Relaxed point defects in LaSr2Sn2Al3O12 (I41/acd)

Each is one defect in a periodic cell, named by the atoms that it adds and removes. Nearby atoms may have rearranged, and its site needn't be the most stable one. Unless it was free, the lattice is the bulk crystal's, which may come from another functional.

One O vacancy (Al12La4O47Sn8Sr8), relaxed in r2SCAN+rVV10:
79
Lattice="6.3381 6.3381 -6.3531 6.3381 6.3381 6.3531 6.3381 -6.3381 6.3531" pbc="T T T"
O 7.564 3.785 -3.631
Sn 3.174 3.169 -3.175
Sn 9.505 3.176 -3.17
Sr 7.927 6.383 -3.066
O 9.978 5.089 -2.585
O 5.868 5.689 -1.892
La 6.35 3.168 -1.584
O 10.128 9.043 -1.263
O 8.905 2.697 -1.245
O 3.807 3.614 -1.239
O 8.237 6.826 -0.58
O 12.062 4.404 -0.449
Sn 6.359 0.01 0.002
Sr 3.156 1.594 -0.019
Al 9.584 1.567 -0.005
Sr 9.51 4.775 0.005
Al 9.505 7.935 0.002
O 5.75 1.942 0.437
O 6.928 4.392 0.446
O 12.072 10.672 0.446
O 8.284 0.482 0.579
O 10.766 6.833 0.599
O 10.154 2.717 1.249
La 12.663 3.134 1.572
Al 6.338 3.166 1.591
Al 12.675 9.474 1.593
O 5.885 -0.626 1.916
O 13.132 5.7 1.927
O 12.243 0.666 2.002
O 3.618 1.244 2.546
O 10.006 -1.262 2.595
O 9.037 5.071 2.556
O 7.562 2.571 2.733
O 5.104 3.74 2.731
O 11.46 8.898 2.758
Al 4.75 0.004 3.16
Sr 7.951 -0.001 3.172
Al 11.102 0.006 3.197
Sn 9.505 3.159 3.161
Sn 15.838 3.179 3.171
Al 7.919 6.322 3.154
Sr 11.067 6.335 3.163
Al 14.254 6.336 3.175
O 7.569 -2.56 3.599
O 13.899 2.595 3.624
O 11.436 3.767 3.628
O 9.98 1.258 3.791
O 15.369 5.09 3.785
O 9.018 7.592 3.762
O 5.874 0.629 4.414
O 6.802 5.644 4.36
O 13.119 6.967 4.425
Al 6.347 -3.146 4.757
La 6.319 3.161 4.765
Al 12.666 3.175 4.762
O 8.863 3.609 5.097
O 8.245 -0.499 5.746
O 10.721 5.883 5.782
O 17.233 6.818 5.816
O 6.981 -4.329 5.897
O 12.08 1.947 5.913
O 13.247 4.404 5.91
Sn 6.335 -0.009 6.349
Al 9.535 4.704 6.304
Al 9.505 -1.593 6.359
Sn 12.659 -0.003 6.377
Sr 9.496 1.541 6.364
Sr 15.912 4.794 6.366
Sn 6.565 6.272 6.403
O 6.945 1.92 6.796
O 10.755 -0.488 6.975
O 8.873 -2.714 7.605
O 15.219 2.729 7.6
O 10.113 3.643 7.596
La 12.696 3.169 7.936
O 13.127 0.649 8.279
O 9.017 1.27 8.937
Sr 11.081 0.022 9.59
O 11.458 2.605 9.953
